Relaxed surfaces of Sn2In8O15 (C2/c)

Miller indices refer to the conventional cell with roughly a = 10.3 Å, b = 5.5 Å, c = 22.8 Å, beta = 95.7°. A slab's termination, or an adsorbate's site, needn't be the most stable one. Unless it was free, the lattice is the bulk crystal's, which may come from another functional.

A (201) slab (48 In, 90 O and 12 Sn atoms), relaxed in r2SCAN:
150
Lattice="5.5488 0 0 -2.7744 24.0366 0 0 0 28.3752" pbc="T T F"
In 1.421 4.015 7.154
Sn 1.408 13.62 7.23
In -1.35 18.475 7.239
In 1.33 23.111 8.035
In 4.126 8.798 8.105
O -0.357 7.121 8.168
O 2.127 8.764 8.234
O -0.527 10.581 8.188
O 2.41 21.438 8.25
O -0.66 23.14 8.175
O 4.955 0.881 8.289
O 2.439 2.454 8.436
O 2.377 12.171 8.418
O -0.339 13.565 8.377
O 2.21 15.172 8.372
O -0.393 16.944 8.405
O -0.388 20.117 8.373
O -0.393 3.767 8.468
O 2.221 5.598 8.463
O 2.354 18.36 8.457
In 4.18 5.503 9.013
In -1.373 15.246 8.982
In 1.355 0.835 9.069
In 1.362 10.51 9.075
Sn 1.407 19.925 9.21
Sn 4.134 2.384 9.526
In 1.356 7.191 9.51
In -1.362 12.083 9.506
In 1.391 16.764 9.502
In -1.365 21.598 9.548
O 3.105 0.832 10.645
O 0.409 8.932 10.623
O 3.098 10.341 10.63
O 0.612 21.481 10.605
O -2.185 23.348 10.597
O 0.391 2.149 10.665
O 3.399 4.028 10.702
O 0.215 5.686 10.661
O 3.311 7.174 10.664
O 0.498 11.805 10.685
O 3.448 13.782 10.728
O 3.292 16.569 10.735
O 0.62 18.623 10.739
O 3.021 20.096 10.665
O 0.281 15.288 10.772
In 1.341 3.991 11.148
In 1.425 13.6 11.329
In -1.41 18.411 11.326
In 1.431 23.225 11.505
Sn 4.129 8.818 11.567
In 1.382 0.751 12.136
In 4.141 5.607 12.113
In 1.353 10.43 12.142
Sn -1.355 15.211 12.08
In 1.404 20.051 12.253
O 4.992 0.566 13.048
O 2.137 2.582 12.985
O -0.236 4.007 12.999
O 2.176 5.397 12.98
O -0.632 7.427 13.036
O 2.514 8.836 12.984
O -0.62 10.192 13.014
O 2.182 12.21 12.981
O -0.274 13.715 13.048
O 2.351 15.022 13.02
O -0.594 16.943 12.999
O 2.576 18.445 13.02
O -0.572 19.952 13.088
O 2.313 21.8 13.115
O -0.287 23.152 13.056
In 4.135 2.388 13.72
In 1.421 16.802 13.685
In 1.371 7.221 13.813
In 4.137 12.043 13.819
Sn -1.364 21.634 13.999
Sn 1.364 4.005 14.376
In 1.412 13.596 14.556
In -1.371 18.418 14.562
In 4.128 8.837 14.69
In 1.414 23.251 14.655
O 3.331 1.036 15.327
O 0.287 2.487 15.319
O 3.235 3.839 15.26
O 0.572 5.687 15.287
O 0.274 11.924 15.327
O 0.632 18.211 15.339
O 2.973 7.194 15.355
O 0.594 8.695 15.377
O 3.198 10.617 15.356
O 3.367 13.428 15.394
O 0.62 15.447 15.361
O 3.035 16.803 15.391
O -2.176 20.242 15.396
O 0.236 21.632 15.377
O -2.137 23.057 15.39
In 4.145 5.588 16.122
In 1.392 0.851 16.239
In -1.353 15.209 16.233
Sn 1.355 10.428 16.295
In 1.408 20.032 16.262
Sn 1.42 16.82 16.808
In 4.118 2.414 16.87
In 1.41 7.227 17.049
In 4.124 12.039 17.047
In -1.341 21.648 17.228
O -0.62 7.016 17.637
O 2.257 9.069 17.64
O -0.281 10.351 17.604
O 2.1 11.856 17.647
O 5.218 0.77 17.73
O 2.528 5.542 17.71
O -0.498 13.834 17.69
O 2.45 15.298 17.745
O 2.238 18.465 17.712
O -0.215 19.953 17.714
O 2.149 21.611 17.673
O -0.391 23.49 17.71
O 2.185 2.291 17.778
O 4.937 4.158 17.771
O -0.409 16.707 17.752
In 1.365 4.041 18.827
Sn 1.415 23.255 18.85
In 4.158 8.875 18.873
In 1.362 13.556 18.869
In -1.356 18.448 18.865
Sn 4.142 5.714 19.165
In 1.419 0.767 19.306
In -1.362 15.129 19.301
In 1.373 10.393 19.393
In 1.368 20.136 19.362
O 3.195 7.279 19.918
O -2.221 20.041 19.912
O 0.393 21.871 19.907
O -2.439 23.185 19.939
O 0.388 5.522 20.002
O 0.393 8.695 19.971
O 3.339 10.467 20.003
O 0.339 12.074 19.998
O 3.171 13.468 19.958
O 3.368 0.721 20.086
O 3.139 4.201 20.125
O 3.421 16.875 20.141
O 0.66 2.499 20.2
O 0.527 15.058 20.188
O 0.357 18.518 20.207
In 4.219 2.527 20.34
In 1.423 16.841 20.271
In 1.35 7.164 21.137
Sn 4.141 12.019 21.145
In -1.421 21.623 21.222

A (113) slab (48 In, 90 O and 12 Sn atoms), relaxed in r2SCAN:
150
Lattice="5.8302 0 0 -0.0044 27.7523 0 0 0 24.9138" pbc="T T F"
Sn 5.678 6.804 6.936
Sn 2.72 20.969 6.911
O 1.781 5.952 7.337
O 4.756 10.57 7.348
O 1.837 0.516 7.372
O 4.751 4.984 7.356
O 1.858 11.704 7.432
O 4.773 16.078 7.423
O 1.788 17.193 7.406
O 4.626 21.801 7.396
O 1.848 22.819 7.41
O 4.749 27.164 7.457
In 5.715 1.286 7.678
In 2.817 4.212 7.703
In 2.816 9.826 7.702
In 5.636 12.395 7.682
In 5.685 17.949 7.734
In 2.706 26.411 7.679
In 2.776 15.428 7.752
In 5.708 23.5 7.785
O 4.1 2.502 8.387
O 1.176 2.997 8.417
O 4.02 8.104 8.446
O 1.229 8.632 8.36
O 4.096 19.162 8.361
O 1.092 19.707 8.408
O 3.992 13.589 8.504
O 1.165 14.122 8.496
O 4.06 24.742 8.537
O 1.056 25.277 8.542
In 5.462 4.255 9.234
In 2.381 6.951 9.18
In 5.419 9.607 9.197
In 2.46 18.198 9.233
In 5.272 20.775 9.239
In 2.503 1.39 9.261
Sn 2.384 12.516 9.269
In 5.367 15.291 9.34
Sn 5.292 26.361 9.294
In 2.508 23.422 9.353
O 0.341 0.456 9.734
O 0.384 6.153 9.685
O 3.27 10.711 9.729
O 0.415 11.655 9.714
O 3.261 16.182 9.749
O 3.315 27.178 9.738
O 3.267 4.961 9.758
O 0.332 17.245 9.842
O 0.382 22.703 9.767
O 3.356 21.596 9.867
O 2.253 2.3 11.249
O 5.112 3.339 11.243
O 2.242 7.768 11.237
O 2.26 13.284 11.224
O 5.167 25.562 11.23
O 5.15 8.941 11.272
O 5.131 14.446 11.303
O 2.18 18.842 11.313
O 5.203 19.907 11.343
O 2.257 24.366 11.356
In 2.995 9.718 11.547
In 0.123 1.385 11.613
Sn 3.139 4.166 11.606
In 0.144 6.953 11.551
In 0.106 12.491 11.613
In 3.055 15.281 11.607
In 0.076 23.575 11.621
In 3.027 26.35 11.647
Sn 0.219 18.06 11.683
In 3.035 20.779 11.704
O 1.527 5.216 12.35
O 4.375 5.758 12.377
O 1.456 16.438 12.447
O 4.457 16.972 12.445
O 1.456 27.525 12.449
O 4.37 0.227 12.465
O 1.369 10.78 12.469
O 4.37 11.315 12.467
O 1.451 21.994 12.537
O 4.299 22.537 12.564
In 2.791 6.973 13.21
Sn 5.607 9.692 13.231
In 2.799 1.403 13.267
In 5.75 4.177 13.293
In 2.77 12.471 13.307
In 5.72 15.262 13.301
Sn 2.687 23.586 13.308
In 5.703 26.367 13.301
In 2.831 18.035 13.366
In 5.682 20.8 13.363
O 3.569 3.386 13.557
O 0.623 7.845 13.571
O 3.646 8.91 13.601
O 0.695 13.307 13.611
O 0.676 18.811 13.642
O 0.659 2.19 13.684
O 3.566 14.468 13.69
O 3.584 19.984 13.677
O 0.714 24.413 13.67
O 3.572 25.452 13.665
O 2.47 6.156 15.047
O 5.444 5.049 15.147
O 5.494 10.507 15.072
O 2.511 0.575 15.175
O 2.564 11.571 15.165
O 5.41 16.097 15.2
O 2.556 17.041 15.185
O 5.442 21.599 15.229
O 2.558 22.791 15.155
O 5.484 27.296 15.18
Sn 0.534 1.391 15.619
In 3.318 4.33 15.561
In 0.458 12.461 15.573
Sn 3.442 15.236 15.645
In 0.554 6.977 15.675
In 3.366 9.555 15.681
In 0.407 18.146 15.717
In 3.445 20.801 15.733
In 0.364 23.497 15.679
In 3.323 26.363 15.653
O 4.77 2.476 16.372
O 1.766 3.01 16.376
O 4.661 13.63 16.418
O 1.833 14.163 16.41
O 4.734 8.045 16.505
O 1.806 19.648 16.468
O 4.65 24.755 16.497
O 1.726 25.25 16.527
O 1.73 8.59 16.553
O 4.597 19.12 16.554
In 0.118 4.253 17.129
In 3.12 1.341 17.235
In 0.141 9.803 17.179
In 3.05 12.324 17.162
In 0.19 15.358 17.232
In 3.01 17.927 17.211
In 3.009 23.54 17.211
In 0.111 26.467 17.235
O 1.076 0.588 17.457
O 3.978 4.933 17.504
O 1.2 5.951 17.518
O 4.038 10.559 17.508
O 1.052 11.674 17.49
O 3.968 16.049 17.482
O 3.989 27.236 17.542
O 1.07 17.182 17.566
O 4.045 21.8 17.576
O 1.075 22.768 17.558
Sn 3.105 6.783 18.003
Sn 0.147 20.948 17.978

A (10-2) slab (48 In, 90 O and 12 Sn atoms), relaxed in r2SCAN:
150
Lattice="5.5488 0 0 0 29.1549 0 0 0 24.8716" pbc="T T F"
Sn 1.446 1.941 6.859
Sn 4.103 16.519 6.859
O 2.277 0.03 7.36
O 3.19 2.898 7.371
O 2.208 5.797 7.361
O 3.358 8.758 7.401
O 2.184 11.647 7.365
O 3.271 14.607 7.36
O 2.359 17.475 7.371
O 3.341 20.375 7.361
O 2.191 23.335 7.401
O 3.364 26.225 7.365
In 4.053 10.801 7.639
In 1.496 25.378 7.639
In 4.024 4.841 7.722
In 1.515 7.754 7.66
In 1.497 13.613 7.724
In 1.525 19.419 7.722
In 4.034 22.331 7.66
In 4.051 28.191 7.724
O 5.228 0.62 8.395
O 0.125 3.618 8.378
O 0.258 9.365 8.438
O 5.272 12.348 8.437
O 0.321 15.198 8.395
O 5.424 18.196 8.378
O 5.291 23.943 8.438
O 0.277 26.926 8.437
O 5.249 6.574 8.479
O 0.3 21.152 8.479
In 4.086 2.212 9.205
In 1.339 5.066 9.24
Sn 4.194 8.191 9.231
In 4.203 14.106 9.249
In 1.463 16.789 9.205
In 4.209 19.644 9.24
Sn 1.355 22.769 9.231
In 1.346 28.683 9.249
In 1.368 11.007 9.271
In 4.181 25.584 9.271
O 3.273 4.369 9.727
O 2.358 7.35 9.682
O 3.367 10.17 9.702
O 2.276 18.946 9.727
O 3.19 21.927 9.682
O 2.181 24.748 9.702
O 2.203 1.424 9.805
O 2.244 13.092 9.798
O 3.345 16.002 9.805
O 3.305 27.67 9.798
O 4.987 8.34 11.181
O 0.562 22.917 11.181
O 4.928 2.49 11.255
O 0.598 5.429 11.275
O 0.594 11.271 11.292
O 5.113 14.103 11.277
O 0.621 17.067 11.255
O 4.95 20.006 11.275
O 4.955 25.848 11.292
O 0.436 28.681 11.277
In 1.412 7.547 11.531
In 4.137 22.125 11.531
In 1.355 1.744 11.622
In 4.181 4.555 11.579
In 4.165 10.469 11.625
Sn 1.404 13.276 11.634
In 4.194 16.322 11.622
In 1.367 19.133 11.579
In 1.384 25.046 11.625
Sn 4.145 27.853 11.634
O 3.083 0.27 12.399
O 3.004 6.164 12.435
O 2.546 9.112 12.436
O 3.004 12.06 12.437
O 2.466 14.848 12.399
O 2.545 20.742 12.435
O 3.003 23.69 12.436
O 2.545 26.637 12.437
O 2.466 3.376 12.472
O 3.083 17.954 12.472
In 4.194 1.903 13.249
Sn 1.404 4.949 13.238
In 4.165 7.755 13.247
In 1.355 16.48 13.249
Sn 4.145 19.526 13.238
In 1.384 22.333 13.247
In 1.412 10.677 13.34
In 4.181 13.669 13.292
In 4.137 25.254 13.34
In 1.367 28.246 13.292
O 0.621 1.157 13.616
O 5.113 4.121 13.595
O 0.594 6.953 13.58
O 0.598 12.796 13.597
O 4.928 15.734 13.616
O 0.436 18.698 13.595
O 4.955 21.531 13.58
O 4.95 27.373 13.597
O 4.987 9.884 13.69
O 0.562 24.462 13.69
O 3.345 2.222 15.066
O 2.244 5.132 15.074
O 3.273 13.855 15.145
O 2.203 16.8 15.066
O 3.305 19.709 15.074
O 2.276 28.433 15.145
O 3.367 8.054 15.17
O 2.358 10.874 15.19
O 2.181 22.631 15.17
O 3.19 25.452 15.19
In 4.203 4.119 15.623
In 1.368 7.218 15.6
Sn 4.194 10.033 15.64
In 1.339 13.158 15.632
In 1.346 18.696 15.623
In 4.181 21.795 15.6
Sn 1.355 24.61 15.64
In 4.209 27.735 15.632
In 1.463 1.435 15.666
In 4.086 16.012 15.666
O 5.272 5.876 16.435
O 0.258 8.859 16.434
O 5.249 11.65 16.393
O 0.277 20.454 16.435
O 5.291 23.436 16.434
O 0.3 26.227 16.393
O 5.424 0.029 16.494
O 0.321 3.026 16.477
O 0.125 14.606 16.494
O 5.228 17.604 16.477
In 1.497 4.611 17.147
In 4.024 13.383 17.149
In 4.051 19.188 17.147
In 1.525 27.96 17.149
In 4.053 7.423 17.233
In 1.515 10.471 17.211
In 1.496 22.001 17.233
In 4.034 25.048 17.211
O 2.359 0.749 17.501
O 3.271 3.617 17.511
O 2.184 6.577 17.506
O 3.358 9.466 17.47
O 2.208 12.427 17.511
O 3.19 15.326 17.501
O 2.277 18.194 17.511
O 3.364 21.154 17.506
O 2.191 24.044 17.47
O 3.341 27.004 17.511
Sn 4.103 1.706 18.012
Sn 1.446 16.283 18.012

A (10-1) slab (48 In, 90 O and 12 Sn atoms), relaxed in r2SCAN:
150
Lattice="5.5488 0 0 0 24.1525 0 0 0 28.3743" pbc="T T F"
Sn 1.426 8.822 7.086
Sn 1.349 20.898 7.086
O 1.026 2.21 7.206
O 1.748 14.287 7.206
O 0.349 10.657 7.623
O 2.426 22.733 7.623
O 2.272 6.886 7.688
O 0.503 18.962 7.688
In 1.416 0.352 7.825
In 1.359 12.428 7.825
In 4.113 6.156 8.239
O 5.272 8.005 8.21
In 4.21 18.233 8.239
O 3.051 20.081 8.21
O 3.234 11.74 8.452
O 5.089 23.816 8.452
O 3.372 4.218 8.643
O 4.951 16.294 8.643
In 1.454 3.438 8.745
In 4.211 9.876 8.671
In 1.32 15.514 8.745
In 4.112 21.953 8.671
O 2.244 9.099 9.25
O 0.53 21.175 9.25
O 0.289 5.206 9.307
O 2.485 17.282 9.307
O 2.284 1.302 9.616
In 1.42 6.997 9.63
O 0.491 13.379 9.616
In 1.354 19.074 9.63
In 4.243 0.665 10.052
In 4.081 12.742 10.052
O 5.404 2.432 10.388
O 3.393 6.429 10.381
O 2.92 14.509 10.388
O 4.93 18.505 10.381
O 4.958 10.653 10.519
O 3.365 22.729 10.519
In 4.213 4.209 10.581
In 4.11 16.285 10.581
In 1.4 10.041 10.962
In 1.374 22.118 10.962
O 2.269 3.539 11.278
O 0.505 15.616 11.278
O 0.496 7.873 11.389
O 2.439 11.888 11.43
O 2.279 19.949 11.389
O 0.336 23.964 11.43
Sn 1.456 1.604 11.497
Sn 1.319 13.681 11.497
Sn 4.191 7.211 12.05
Sn 4.132 19.287 12.05
O 3.283 0.858 12.188
O 3.085 8.976 12.247
O 5.04 12.934 12.188
O 5.238 21.052 12.247
O 5.013 5.2 12.375
O 3.31 17.276 12.375
In 4.189 10.823 12.55
In 4.134 22.899 12.55
In 1.446 4.522 12.947
In 1.328 16.598 12.947
O 0.595 10.142 13.104
O 2.179 22.219 13.104
O 2.584 6.33 13.206
O 0.191 18.407 13.206
O 0.639 2.366 13.288
O 2.135 14.442 13.288
In 1.402 8.106 13.499
In 1.373 20.182 13.499
In 4.208 1.769 13.859
In 4.115 13.845 13.859
O 4.97 7.426 14.033
O 3.353 19.503 14.033
O 3.073 3.531 14.187
O 5.25 15.607 14.187
O 3.353 11.712 14.341
O 4.97 23.788 14.341
In 4.208 5.293 14.515
In 4.115 17.369 14.515
In 1.373 11.032 14.875
In 1.402 23.108 14.875
O 0.639 4.696 15.086
O 2.135 16.772 15.086
O 2.584 0.731 15.169
O 0.191 12.807 15.169
O 2.179 8.995 15.27
O 0.595 21.072 15.27
In 1.446 2.54 15.428
In 1.328 14.616 15.428
In 4.134 8.315 15.825
In 4.189 20.391 15.825
O 5.013 1.862 15.999
O 3.31 13.938 15.999
O 5.238 10.162 16.128
O 3.085 22.238 16.128
O 3.283 6.204 16.186
O 5.04 18.28 16.186
Sn 4.132 11.927 16.324
Sn 4.191 24.003 16.324
Sn 1.456 5.457 16.877
O 0.336 7.25 16.944
Sn 1.319 17.533 16.877
O 2.439 19.326 16.944
O 2.279 11.265 16.985
O 0.496 23.341 16.985
O 2.269 3.522 17.097
O 0.505 15.598 17.097
In 1.374 9.096 17.413
In 1.4 21.173 17.413
In 4.213 2.853 17.794
In 4.11 14.929 17.794
O 3.365 8.485 17.856
O 4.958 20.561 17.856
O 3.393 0.633 17.993
O 5.404 4.629 17.986
O 4.93 12.709 17.993
O 2.92 16.705 17.986
In 4.243 6.396 18.323
In 4.081 18.472 18.323
In 1.42 0.064 18.745
In 1.354 12.14 18.745
O 2.284 5.759 18.758
O 0.491 17.835 18.758
O 0.289 1.856 19.068
O 0.53 10.039 19.124
O 2.485 13.932 19.068
O 2.244 22.115 19.124
In 1.454 3.624 19.63
In 1.32 15.7 19.63
O 3.372 2.844 19.731
In 4.112 9.261 19.704
O 4.951 14.92 19.731
In 4.211 21.338 19.704
O 5.089 7.398 19.923
O 3.234 19.474 19.923
In 4.113 0.905 20.135
In 4.21 12.981 20.135
O 3.051 11.133 20.165
O 5.272 23.209 20.165
In 1.416 6.71 20.549
In 1.359 18.786 20.549
O 2.272 0.175 20.686
O 0.503 12.252 20.686
O 2.426 8.481 20.751
O 0.349 20.557 20.751
O 1.026 4.851 21.168
O 1.748 16.927 21.168
Sn 1.349 10.316 21.288
Sn 1.426 22.392 21.288
